Relaxed structures from a DFT study of the N vacancy at the threading edge (a-type) dislocation in AlN (P63mc)

They can include metastable forms and reference structures, such as a clean host or a free molecule. Learned potentials proposed many of the starting structures, and made any amorphous part.

The defect in the perfect supercell (Al336N335, charge -1), relaxed in r2SCAN:
671
Lattice="17.088 -18.8346 0 20.1949 18.8346 0 0 0 9.9566" pbc="T T T"
Al 1.719 -0.779 0.063
Al 3.091 1.593 0.066
N 17.127 -17.064 1.757
N 15.527 -14.35 1.851
N 18.654 -14.349 1.86
N 21.756 -14.347 1.887
N 10.87 -11.658 1.876
N 13.977 -11.658 1.871
N 17.087 -11.662 1.869
N 20.195 -11.662 1.882
N 23.302 -11.662 1.887
N 9.32 -8.969 1.883
N 12.426 -8.968 1.88
N 15.535 -8.97 1.878
N 18.642 -8.971 1.881
N 21.748 -8.972 1.885
N 24.854 -8.972 1.887
N 7.77 -6.28 1.889
N 10.876 -6.278 1.886
N 13.983 -6.279 1.884
N 17.089 -6.28 1.884
N 20.195 -6.281 1.885
N 23.301 -6.281 1.886
N 26.408 -6.28 1.886
N 29.515 -6.278 1.885
N 6.221 -3.593 1.893
N 9.326 -3.589 1.89
N 12.431 -3.588 1.888
N 15.537 -3.588 1.887
N 18.643 -3.589 1.886
N 21.748 -3.589 1.886
N 24.854 -3.589 1.885
N 27.961 -3.589 1.883
N 31.069 -3.587 1.88
N 4.67 -0.901 1.905
N 7.777 -0.899 1.894
N 10.881 -0.897 1.891
N 13.985 -0.897 1.889
N 17.09 -0.897 1.888
N 20.195 -0.897 1.887
N 23.301 -0.898 1.885
N 26.407 -0.898 1.882
N 29.513 -0.897 1.877
N 32.622 -0.896 1.869
N 35.733 -0.908 1.86
N 6.236 1.791 1.897
N 9.333 1.794 1.893
N 12.434 1.795 1.891
N 15.538 1.795 1.889
N 18.642 1.795 1.888
N 21.747 1.794 1.886
N 24.852 1.793 1.884
N 27.957 1.794 1.879
N 31.063 1.795 1.871
N 34.17 1.799 1.851
N 7.771 4.484 1.893
N 10.878 4.486 1.891
N 13.983 4.487 1.89
N 17.089 4.487 1.889
N 20.194 4.486 1.888
N 23.299 4.485 1.886
N 26.404 4.485 1.882
N 29.51 4.485 1.876
N 32.615 4.487 1.865
N 9.321 7.174 1.889
N 12.428 7.177 1.889
N 15.535 7.178 1.889
N 18.641 7.178 1.889
N 21.747 7.176 1.888
N 24.853 7.175 1.886
N 27.959 7.175 1.882
N 10.874 9.866 1.888
N 13.981 9.868 1.888
N 17.088 9.87 1.888
N 20.194 9.868 1.889
N 23.301 9.865 1.889
N 26.409 9.863 1.887
N 24.86 12.549 1.891
N 15.535 12.559 1.885
N 18.642 12.559 1.887
N 21.75 12.556 1.892
N 17.088 15.248 1.882
N 20.195 15.24 1.886
N 23.314 15.232 1.896
N 1.56 -0.964 1.962
N 3.17 1.822 1.965
Al 17.099 -15.267 2.39
Al 13.981 -15.248 2.446
Al 1.596 0.873 2.397
Al 35.751 0.897 2.39
Al 20.204 -15.241 2.486
Al 12.426 -12.557 2.46
Al 15.535 -12.564 2.454
Al 18.639 -12.568 2.46
Al 21.747 -12.564 2.474
Al 10.874 -9.866 2.469
Al 13.981 -9.868 2.466
Al 17.087 -9.874 2.465
Al 20.193 -9.874 2.471
Al 23.3 -9.873 2.475
Al 26.407 -9.868 2.477
Al 9.321 -7.175 2.475
Al 12.428 -7.176 2.473
Al 15.535 -7.179 2.471
Al 18.641 -7.181 2.472
Al 21.748 -7.181 2.474
Al 24.854 -7.179 2.475
Al 27.963 -7.175 2.475
Al 4.667 -4.489 2.482
Al 7.769 -4.485 2.48
Al 10.876 -4.485 2.477
Al 13.983 -4.486 2.475
Al 17.089 -4.488 2.474
Al 20.195 -4.489 2.475
Al 23.302 -4.488 2.474
Al 26.409 -4.486 2.473
Al 29.518 -4.483 2.472
Al 3.12 -1.81 2.507
Al 6.218 -1.795 2.481
Al 9.324 -1.794 2.481
Al 12.43 -1.794 2.479
Al 15.536 -1.795 2.477
Al 18.642 -1.796 2.476
Al 21.749 -1.796 2.475
Al 24.855 -1.796 2.473
Al 27.964 -1.794 2.47
Al 31.073 -1.79 2.464
Al 34.183 -1.786 2.46
Al 4.683 0.894 2.509
Al 7.777 0.895 2.484
Al 10.879 0.897 2.481
Al 13.984 0.897 2.479
Al 17.089 0.897 2.478
Al 20.195 0.896 2.476
Al 23.301 0.896 2.474
Al 26.408 0.896 2.471
Al 29.516 0.898 2.465
Al 32.627 0.9 2.453
Al 6.211 3.583 2.482
Al 9.321 3.587 2.481
Al 12.428 3.588 2.48
Al 15.535 3.589 2.478
Al 18.641 3.589 2.477
Al 21.747 3.589 2.476
Al 24.853 3.588 2.473
Al 27.96 3.588 2.468
Al 31.068 3.588 2.46
Al 7.765 6.274 2.479
Al 10.873 6.278 2.479
Al 13.981 6.281 2.478
Al 17.088 6.282 2.478
Al 20.194 6.281 2.477
Al 23.3 6.28 2.475
Al 26.407 6.279 2.472
Al 29.514 6.278 2.467
Al 12.428 8.97 2.477
Al 15.536 8.973 2.477
Al 18.642 8.974 2.478
Al 21.747 8.973 2.478
Al 24.854 8.971 2.476
Al 27.962 8.969 2.473
Al 13.983 11.663 2.475
Al 17.091 11.666 2.476
Al 20.196 11.666 2.478
Al 23.302 11.663 2.479
Al 26.411 11.658 2.478
Al 15.539 14.356 2.471
Al 18.647 14.357 2.474
Al 21.75 14.357 2.481
Al 20.194 17.031 2.484
N 13.973 -15.243 4.344
N 17.084 -15.23 4.289
N 1.543 0.904 4.323
N 35.712 0.892 4.289
N 20.191 -15.241 4.386
N 12.422 -12.553 4.359
N 15.529 -12.551 4.352
N 18.638 -12.555 4.361
N 21.748 -12.562 4.378
N 10.872 -9.864 4.369
N 13.979 -9.863 4.365
N 17.087 -9.866 4.365
N 20.195 -9.869 4.372
N 23.301 -9.87 4.376
N 26.409 -9.867 4.377
N 9.322 -7.175 4.375
N 12.428 -7.174 4.372
N 15.535 -7.175 4.371
N 18.642 -7.177 4.372
N 21.748 -7.179 4.374
N 24.855 -7.178 4.375
N 27.962 -7.176 4.375
N 4.665 -4.487 4.382
N 7.771 -4.486 4.38
N 10.877 -4.484 4.377
N 13.983 -4.485 4.375
N 17.09 -4.486 4.375
N 20.195 -4.487 4.375
N 23.302 -4.487 4.375
N 26.408 -4.486 4.374
N 29.515 -4.484 4.372
N 3.116 -1.797 4.402
N 6.223 -1.797 4.382
N 9.326 -1.794 4.381
N 12.432 -1.794 4.379
N 15.537 -1.794 4.377
N 18.642 -1.795 4.376
N 21.748 -1.796 4.375
N 24.854 -1.796 4.373
N 27.96 -1.795 4.37
N 31.066 -1.793 4.365
N 34.172 -1.791 4.361
N 4.669 0.892 4.403
N 7.774 0.896 4.383
N 10.88 0.897 4.381
N 13.985 0.897 4.379
N 17.089 0.897 4.378
N 20.195 0.896 4.376
N 23.299 0.896 4.374
N 26.404 0.896 4.371
N 29.509 0.897 4.364
N 32.613 0.898 4.351
N 6.212 3.588 4.383
N 9.323 3.588 4.381
N 12.43 3.589 4.38
N 15.536 3.589 4.379
N 18.641 3.588 4.377
N 21.746 3.588 4.376
N 24.852 3.587 4.373
N 27.957 3.588 4.368
N 31.062 3.589 4.359
N 7.767 6.277 4.379
N 10.875 6.279 4.379
N 13.982 6.28 4.379
N 17.088 6.28 4.378
N 20.194 6.279 4.377
N 23.299 6.279 4.375
N 26.405 6.279 4.372
N 29.511 6.279 4.367
N 12.429 8.97 4.377
N 15.536 8.972 4.378
N 18.641 8.971 4.378
N 21.747 8.97 4.378
N 24.853 8.969 4.376
N 27.961 8.969 4.373
N 13.982 11.662 4.375
N 17.09 11.664 4.377
N 20.195 11.662 4.379
N 23.301 11.661 4.379
N 26.41 11.658 4.378
N 15.535 14.353 4.372
N 18.645 14.355 4.377
N 21.746 14.354 4.382
N 20.187 17.042 4.384
Al 17.066 -17.029 4.854
Al 15.537 -14.355 4.924
Al 18.631 -14.359 4.942
Al 13.98 -11.661 4.948
Al 17.086 -11.665 4.949
Al 32.624 -0.893 4.949
Al 35.731 -0.884 4.942
Al 31.068 1.795 4.948
Al 34.18 1.793 4.924
Al 32.621 4.484 4.944
Al 21.737 -14.361 4.98
Al 10.873 -11.659 4.955
Al 20.191 -11.669 4.959
Al 23.296 -11.668 4.968
Al 9.32 -8.968 4.962
Al 12.427 -8.969 4.958
Al 15.534 -8.973 4.957
Al 18.641 -8.975 4.959
Al 21.746 -8.976 4.963
Al 24.852 -8.974 4.966
Al 7.767 -6.277 4.967
Al 10.874 -6.278 4.964
Al 13.982 -6.28 4.962
Al 17.089 -6.282 4.962
Al 20.195 -6.283 4.963
Al 23.301 -6.283 4.964
Al 26.408 -6.281 4.964
Al 29.517 -6.277 4.963
Al 6.215 -3.586 4.973
Al 9.321 -3.587 4.969
Al 12.429 -3.588 4.966
Al 15.536 -3.589 4.965
Al 18.642 -3.59 4.964
Al 21.748 -3.591 4.964
Al 24.855 -3.59 4.963
Al 27.963 -3.588 4.961
Al 31.072 -3.584 4.959
Al 1.55 -0.871 4.955
Al 4.666 -0.899 4.983
Al 7.768 -0.897 4.973
Al 10.875 -0.897 4.97
Al 13.983 -0.897 4.968
Al 17.089 -0.898 4.966
Al 20.195 -0.898 4.965
Al 23.302 -0.898 4.963
Al 26.408 -0.898 4.96
Al 29.516 -0.896 4.956
Al 3.084 1.783 4.956
Al 6.213 1.792 4.977
Al 9.321 1.793 4.972
Al 12.429 1.794 4.969
Al 15.536 1.795 4.968
Al 18.642 1.794 4.966
Al 21.748 1.794 4.965
Al 24.854 1.794 4.962
Al 27.96 1.794 4.957
Al 7.762 4.48 4.97
Al 10.872 4.484 4.969
Al 13.981 4.486 4.968
Al 17.088 4.487 4.967
Al 20.194 4.487 4.966
Al 23.3 4.486 4.964
Al 26.407 4.485 4.96
Al 29.514 4.485 4.954
Al 9.318 7.172 4.968
Al 12.427 7.176 4.968
Al 15.535 7.179 4.967
Al 18.641 7.18 4.967
Al 21.747 7.179 4.966
Al 24.854 7.177 4.964
Al 27.961 7.176 4.96
Al 10.873 9.865 4.966
Al 13.982 9.869 4.966
Al 17.089 9.873 4.967
Al 20.195 9.873 4.967
Al 23.301 9.87 4.967
Al 26.408 9.867 4.965
Al 15.537 12.562 4.964
Al 18.644 12.567 4.968
Al 21.748 12.566 4.969
Al 24.856 12.559 4.97
Al 17.093 15.256 4.959
Al 20.197 15.264 4.979
Al 23.303 15.25 4.976
N 16.976 -16.977 6.697
N 18.632 -14.355 6.845
N 15.515 -14.33 6.824
N 13.972 -11.651 6.848
N 32.618 -0.896 6.85
N 35.728 -0.887 6.844
N 31.055 1.796 6.847
N 34.147 1.799 6.824
N 32.609 4.491 6.842
N 21.731 -14.37 6.882
N 10.868 -11.656 6.854
N 17.086 -11.659 6.85
N 20.192 -11.666 6.859
N 23.295 -11.669 6.869
N 9.318 -8.967 6.862
N 12.425 -8.966 6.858
N 15.534 -8.968 6.857
N 18.642 -8.971 6.859
N 21.747 -8.974 6.863
N 24.852 -8.974 6.866
N 7.768 -6.278 6.867
N 10.875 -6.277 6.864
N 13.982 -6.278 6.862
N 17.089 -6.279 6.862
N 20.195 -6.281 6.863
N 23.301 -6.281 6.864
N 26.407 -6.281 6.864
N 29.515 -6.278 6.864
N 6.217 -3.587 6.872
N 9.323 -3.587 6.869
N 12.43 -3.587 6.866
N 15.537 -3.588 6.865
N 18.643 -3.589 6.864
N 21.748 -3.59 6.864
N 24.854 -3.59 6.863
N 27.961 -3.589 6.861
N 31.069 -3.587 6.859
N 4.667 -0.9 6.872
N 7.771 -0.898 6.873
N 10.878 -0.897 6.869
N 13.984 -0.897 6.867
N 17.09 -0.897 6.866
N 20.195 -0.897 6.865
N 23.301 -0.898 6.863
N 26.406 -0.898 6.861
N 29.512 -0.898 6.856
N 1.555 -0.849 6.867
N 3.065 1.767 6.869
N 6.214 1.793 6.868
N 9.324 1.794 6.87
N 12.431 1.795 6.869
N 15.537 1.795 6.867
N 18.642 1.795 6.866
N 21.747 1.794 6.864
N 24.851 1.794 6.862
N 27.955 1.794 6.857
N 7.764 4.481 6.87
N 10.875 4.485 6.869
N 13.982 4.487 6.868
N 17.088 4.487 6.867
N 20.194 4.486 6.866
N 23.299 4.486 6.864
N 26.403 4.485 6.86
N 29.507 4.487 6.854
N 9.319 7.173 6.868
N 12.428 7.176 6.868
N 15.535 7.179 6.867
N 18.641 7.179 6.867
N 21.746 7.178 6.866
N 24.852 7.176 6.864
N 27.958 7.176 6.86
N 10.873 9.865 6.866
N 13.981 9.868 6.866
N 17.089 9.872 6.867
N 20.194 9.871 6.867
N 23.3 9.868 6.867
N 26.407 9.866 6.865
N 15.535 12.56 6.864
N 18.645 12.569 6.868
N 21.748 12.563 6.869
N 24.856 12.557 6.868
N 23.302 15.249 6.867
N 17.09 15.252 6.858
N 20.202 15.273 6.881
Al 13.975 -15.244 7.417
Al 17.066 -15.244 7.412
Al 12.424 -12.555 7.438
Al 15.527 -12.554 7.433
Al 18.636 -12.572 7.441
Al 10.872 -9.865 7.447
Al 13.979 -9.865 7.444
Al 17.087 -9.872 7.445
Al 20.192 -9.877 7.45
Al 15.535 -7.178 7.45
Al 27.963 -1.794 7.449
Al 31.072 -1.791 7.444
Al 34.185 -1.782 7.44
Al 26.406 0.896 7.449
Al 29.512 0.898 7.443
Al 32.615 0.901 7.432
Al 35.715 0.914 7.412
Al 27.959 3.588 7.446
Al 31.065 3.588 7.437
Al 29.513 6.279 7.445
Al 15.541 14.358 7.45
Al 20.164 -15.293 7.474
Al 21.737 -12.578 7.458
Al 23.297 -9.877 7.455
Al 26.407 -9.869 7.456
Al 9.32 -7.174 7.454
Al 12.427 -7.175 7.451
Al 18.642 -7.181 7.451
Al 21.747 -7.182 7.452
Al 24.854 -7.181 7.454
Al 27.963 -7.176 7.454
Al 4.658 -4.478 7.461
Al 7.766 -4.482 7.459
Al 10.874 -4.484 7.456
Al 13.982 -4.486 7.454
Al 17.089 -4.488 7.453
Al 20.195 -4.489 7.453
Al 23.302 -4.489 7.453
Al 26.409 -4.487 7.452
Al 29.518 -4.483 7.45
Al 3.098 -1.775 7.455
Al 6.209 -1.79 7.471
Al 9.32 -1.792 7.46
Al 12.428 -1.794 7.457
Al 15.536 -1.795 7.455
Al 18.642 -1.796 7.454
Al 21.748 -1.796 7.453
Al 24.855 -1.796 7.452
Al 4.64 0.896 7.456
Al 7.762 0.897 7.463
Al 10.874 0.897 7.459
Al 13.982 0.897 7.457
Al 17.089 0.897 7.456
Al 20.195 0.896 7.454
Al 23.3 0.896 7.452
Al 1.395 0.987 7.473
Al 6.204 3.578 7.464
Al 9.317 3.586 7.459
Al 12.427 3.588 7.458
Al 15.535 3.589 7.457
Al 18.641 3.589 7.456
Al 21.747 3.589 7.454
Al 24.853 3.588 7.451
Al 7.762 6.272 7.458
Al 10.872 6.278 7.457
Al 13.981 6.281 7.457
Al 17.088 6.282 7.456
Al 20.194 6.282 7.455
Al 23.3 6.281 7.454
Al 26.406 6.28 7.451
Al 12.428 8.97 7.455
Al 15.537 8.975 7.456
Al 18.642 8.975 7.456
Al 21.747 8.974 7.456
Al 24.853 8.972 7.454
Al 27.961 8.97 7.451
Al 13.984 11.664 7.453
Al 17.093 11.671 7.455
Al 20.197 11.67 7.457
Al 23.301 11.667 7.458
Al 26.408 11.662 7.456
Al 18.652 14.372 7.457
Al 21.751 14.365 7.463
Al 20.218 17.091 7.473
N 13.962 -15.237 9.318
N 17.058 -15.207 9.312
N 12.419 -12.55 9.338
N 18.644 -12.571 9.34
N 15.522 -12.544 9.332
N 10.872 -9.863 9.347
N 13.977 -9.86 9.344
N 17.089 -9.87 9.345
N 15.536 -7.176 9.35
N 3.146 -1.848 9.337
N 27.961 -1.795 9.348
N 31.071 -1.793 9.344
N 34.188 -1.789 9.339
N 4.73 0.892 9.338
N 26.403 0.895 9.349
N 29.506 0.896 9.343
N 32.603 0.9 9.332
N 35.676 0.902 9.312
N 27.955 3.588 9.346
N 31.058 3.59 9.338
N 29.51 6.279 9.345
N 20.169 -15.349 9.376
N 21.738 -12.586 9.356
N 20.195 -9.875 9.35
N 23.298 -9.877 9.355
N 26.409 -9.867 9.355
N 9.322 -7.175 9.353
N 12.428 -7.173 9.351
N 18.642 -7.179 9.351
N 21.748 -7.181 9.353
N 24.854 -7.18 9.354
N 27.963 -7.176 9.354
N 4.673 -4.501 9.359
N 7.773 -4.487 9.358
N 10.878 -4.484 9.355
N 13.984 -4.485 9.354
N 17.09 -4.487 9.353
N 20.196 -4.488 9.353
N 23.302 -4.488 9.353
N 26.408 -4.487 9.352
N 29.517 -4.484 9.35
N 6.221 -1.797 9.369
N 9.328 -1.795 9.359
N 12.433 -1.794 9.357
N 15.538 -1.795 9.355
N 18.643 -1.795 9.354
N 21.748 -1.796 9.353
N 24.854 -1.796 9.351
N 7.791 0.896 9.361
N 10.885 0.897 9.358
N 13.986 0.897 9.357
N 17.09 0.897 9.356
N 20.194 0.896 9.354
N 23.299 0.895 9.352
N 6.219 3.585 9.362
N 9.325 3.589 9.36
N 12.431 3.589 9.358
N 15.536 3.589 9.357
N 18.641 3.588 9.356
N 21.746 3.587 9.354
N 24.851 3.587 9.351
N 7.767 6.276 9.357
N 10.875 6.28 9.357
N 13.983 6.281 9.357
N 17.088 6.281 9.356
N 20.193 6.28 9.355
N 23.299 6.279 9.354
N 26.405 6.278 9.351
N 12.429 8.971 9.356
N 15.537 8.974 9.356
N 18.642 8.972 9.356
N 21.746 8.97 9.356
N 24.853 8.969 9.354
N 27.961 8.968 9.351
N 13.984 11.663 9.354
N 17.095 11.67 9.355
N 20.195 11.663 9.357
N 23.301 11.659 9.358
N 26.413 11.654 9.355
N 21.752 14.349 9.361
N 15.54 14.355 9.35
N 18.66 14.376 9.356
N 20.27 17.115 9.375
Al 17.139 -17.072 9.729
Al 18.64 -14.386 9.919
Al 21.72 -14.403 9.945
Al 15.518 -14.345 9.912
Al 10.871 -11.658 9.933
Al 13.976 -11.657 9.928
Al 17.089 -11.674 9.925
Al 20.191 -11.678 9.938
Al 23.29 -11.68 9.943
Al 9.32 -8.968 9.94
Al 12.426 -8.968 9.937
Al 15.536 -8.974 9.935
Al 18.642 -8.978 9.937
Al 21.745 -8.979 9.941
Al 24.85 -8.977 9.943
Al 7.768 -6.277 9.945
Al 10.874 -6.278 9.942
Al 13.982 -6.28 9.94
Al 17.089 -6.283 9.94
Al 20.195 -6.284 9.941
Al 23.301 -6.284 9.942
Al 26.408 -6.282 9.942
Al 29.518 -6.277 9.941
Al 6.214 -3.585 9.948
Al 9.322 -3.587 9.947
Al 12.429 -3.588 9.944
Al 15.536 -3.59 9.943
Al 18.642 -3.591 9.942
Al 21.749 -3.591 9.942
Al 24.855 -3.591 9.941
Al 27.964 -3.588 9.939
Al 31.075 -3.584 9.937
Al 7.767 -0.897 9.949
Al 10.876 -0.897 9.947
Al 13.983 -0.897 9.945
Al 17.089 -0.898 9.944
Al 20.195 -0.898 9.943
Al 23.302 -0.899 9.942
Al 26.409 -0.898 9.939
Al 29.518 -0.896 9.934
Al 32.633 -0.891 9.925
Al 35.758 -0.878 9.918
Al 9.33 1.793 9.949
Al 12.432 1.795 9.947
Al 15.537 1.795 9.946
Al 18.642 1.794 9.944
Al 21.747 1.794 9.943
Al 24.853 1.794 9.94
Al 27.958 1.794 9.936
Al 31.062 1.795 9.927
Al 34.161 1.804 9.912
Al 7.763 4.481 9.949
Al 10.874 4.485 9.947
Al 13.982 4.487 9.946
Al 17.088 4.487 9.945
Al 20.194 4.487 9.944
Al 23.3 4.486 9.942
Al 26.406 4.485 9.939
Al 29.511 4.485 9.933
Al 32.615 4.488 9.921
Al 9.317 7.172 9.946
Al 12.427 7.177 9.946
Al 15.535 7.18 9.945
Al 18.641 7.18 9.945
Al 21.747 7.179 9.944
Al 24.853 7.177 9.942
Al 27.96 7.175 9.939
Al 10.873 9.865 9.944
Al 13.982 9.87 9.944
Al 17.091 9.876 9.944
Al 20.195 9.873 9.945
Al 23.301 9.869 9.945
Al 26.409 9.865 9.943
Al 15.539 12.564 9.942
Al 18.651 12.579 9.943
Al 21.748 12.564 9.948
Al 24.859 12.552 9.947
Al 23.312 15.236 9.949
Al 17.1 15.26 9.938
Al 20.225 15.299 9.944
Al 4.642 -0.885 9.951
Al 6.232 1.791 9.95
